Relaxed surfaces of CdGeN2 (Pna21)

Miller indices refer to the conventional cell with roughly a = 5.6 Å, b = 6.9 Å, c = 5.4 Å. A slab's termination, or an adsorbate's site, needn't be the most stable one. Unless it was free, the lattice is the bulk crystal's, which may come from another functional.

A (100) slab (8 Cd, 8 Ge and 16 N atoms), relaxed in r2SCAN+rVV10:
32
Lattice="5.4121 0 0 0 6.8762 0 0 0 24.0436" pbc="T T F"
N 4.961 2.38 7.134
Cd 2.831 2.559 7.393
N 4.554 6.222 7.659
Ge 2.818 6.096 7.873
N 1.822 0.691 8.059
Ge 5.368 0.945 8.133
Cd 5.399 4.242 8.117
N 2.206 4.498 8.47
N 4.952 1.056 10.001
Cd 2.711 0.881 10.278
Ge 2.724 4.26 10.29
N 4.555 4.056 10.354
N 1.839 2.785 10.92
Ge 5.406 2.556 10.989
Cd 5.404 5.999 10.994
N 2.235 5.782 11.245
N 4.941 2.344 12.799
Cd 2.698 2.561 13.049
Ge 2.7 5.994 13.055
N 4.545 6.224 13.123
N 1.849 0.618 13.689
Ge 0.018 0.822 13.753
Cd 0.005 4.319 13.766
N 2.246 4.494 14.043
N 4.913 1.06 15.574
Cd 2.693 0.804 15.927
Ge 2.662 4.383 15.911
N 4.528 4.129 15.985
Ge 0.112 2.658 16.171
N 1.848 2.784 16.385
Cd 0.125 5.997 16.651
N 2.255 5.818 16.91

A (010) slab (8 Cd, 8 Ge and 16 N atoms), relaxed in r2SCAN+rVV10:
32
Lattice="5.4121 0 0 0 5.594 0 0 0 26.8592" pbc="T T F"
N 2.265 3.356 7.101
Cd 0.116 3.335 7.401
N 4.538 5.313 7.647
Ge 2.795 4.918 7.726
N 1.829 0.309 8.917
Ge 5.39 0.4 9.125
Cd 2.714 2.333 9.063
N 4.945 2.192 9.323
N 4.938 4.988 10.641
Ge 0.006 3.191 10.83
Cd 2.69 5.179 10.909
N 1.852 3.083 11.046
N 4.552 2.551 12.333
Cd 5.396 0.462 12.575
Ge 2.709 2.46 12.555
N 2.227 0.676 12.812
N 2.227 3.473 14.048
Cd 5.396 3.259 14.284
Ge 2.709 5.257 14.304
N 4.552 5.348 14.526
N 1.852 0.286 15.813
Cd 2.69 2.382 15.95
Ge 0.006 0.394 16.029
N 4.938 2.191 16.218
N 4.945 4.989 17.536
Ge 5.39 3.197 17.734
Cd 2.714 5.13 17.796
N 1.829 3.106 17.942
Ge 2.795 2.121 19.133
N 4.538 2.516 19.213
Cd 0.116 0.538 19.459
N 2.265 0.559 19.758

A (120) slab (16 Cd, 16 Ge and 32 N atoms), relaxed in r2SCAN+rVV10:
64
Lattice="5.4121 0 0 0 13.1322 0 0 0 24.7277" pbc="T T F"
N 1.895 11.206 7.103
N 2.237 1.734 7.292
Cd 0.136 1.394 7.56
N 1.861 7.706 7.611
Cd 0.096 4.637 7.656
N 2.24 4.715 7.76
Ge 0.144 7.919 7.849
Ge 0.313 11.157 7.786
N 4.906 9.557 8.218
Cd 2.72 12.955 8.182
N 4.537 6.533 8.34
Cd 2.73 9.619 8.341
Ge 2.664 3.047 8.452
Ge 2.677 6.311 8.48
N 4.893 12.58 8.561
N 4.52 3.026 8.762
N 1.82 2.874 10.143
N 2.236 6.448 10.311
Ge 5.402 2.816 10.389
N 1.826 12.47 10.425
Ge 5.404 12.705 10.384
Cd 5.409 6.119 10.486
Cd 0.007 9.491 10.548
N 2.241 9.504 10.647
N 4.909 1.188 11.138
N 4.525 11.365 11.298
Cd 2.66 1.213 11.352
Cd 2.671 4.496 11.374
Ge 2.702 7.871 11.405
Ge 2.68 11.166 11.391
N 4.904 4.221 11.521
N 4.545 7.812 11.689
N 1.839 7.65 13.039
N 2.198 11.241 13.206
Ge 5.386 4.297 13.337
Ge 5.408 7.592 13.322
Cd 5.366 1.117 13.376
N 1.819 4.097 13.43
Cd 5.377 10.967 13.353
N 2.203 1.143 13.59
N 4.947 5.959 14.081
Cd 2.713 5.971 14.18
Cd 2.703 9.343 14.242
Ge 2.698 2.757 14.344
N 4.532 2.993 14.302
Ge 2.696 12.647 14.339
N 4.942 9.015 14.416
N 4.526 12.589 14.584
N 1.814 12.437 15.966
N 2.187 2.883 16.167
Ge 5.383 9.152 16.248
Ge 5.37 12.416 16.275
Cd 0.024 5.844 16.387
N 1.831 8.929 16.388
Cd 0.014 2.508 16.545
N 2.2 5.906 16.51
Ge 3.019 4.306 16.942
Ge 2.85 7.544 16.879
N 4.946 10.748 16.967
N 4.567 7.757 17.117
Cd 2.802 10.825 17.071
Cd 2.842 0.936 17.168
N 4.943 0.596 17.435
N 4.601 4.257 17.625

A (100) slab (12 Cd, 12 Ge and 24 N atoms), relaxed in r2SCAN+rVV10 with the first 20 atoms held:
48
Lattice="5.4121 0 0 0 6.8762 0 0 0 29.6376" pbc="T T F"
Cd 0 6.025 11.06
N 2.244 5.794 11.26
N 4.95 2.356 12.784
Cd 2.706 2.587 12.983
Ge 2.723 6.014 13.049
N 4.566 6.237 13.153
N 1.86 0.639 13.687
Ge 0.017 0.862 13.792
Cd 0 4.289 13.857
N 2.244 4.521 14.057
N 4.95 1.082 15.581
Cd 2.706 0.851 15.78
Ge 2.723 4.3 15.846
N 4.566 4.077 15.95
N 1.86 2.799 16.484
Ge 0.017 2.576 16.589
Cd 0 6.025 16.654
N 2.244 5.794 16.854
N 4.95 2.356 18.378
Cd 2.706 2.587 18.577
N 4.977 2.404 7.14
Cd 2.846 2.583 7.389
N 4.57 6.242 7.641
Ge 2.834 6.119 7.86
N 1.837 0.712 8.054
Ge 5.381 0.962 8.132
Cd 0 4.266 8.129
N 2.221 4.525 8.466
N 4.965 1.066 10.001
Cd 2.721 0.89 10.264
Ge 2.738 4.285 10.282
N 4.568 4.085 10.355
N 1.847 2.804 10.896
Ge 5.411 2.575 10.983
Ge 2.705 6.013 18.654
N 4.553 6.242 18.742
N 1.861 0.647 19.282
Ge 0.032 0.847 19.356
Cd 0.015 4.328 19.374
N 2.259 4.504 19.637
N 4.927 1.087 21.171
Cd 2.706 0.828 21.508
Ge 2.675 4.4 21.505
N 4.543 4.15 21.584
Ge 0.128 2.681 21.778
N 1.864 2.804 21.996
Cd 0.14 6.021 22.249
N 2.271 5.842 22.498
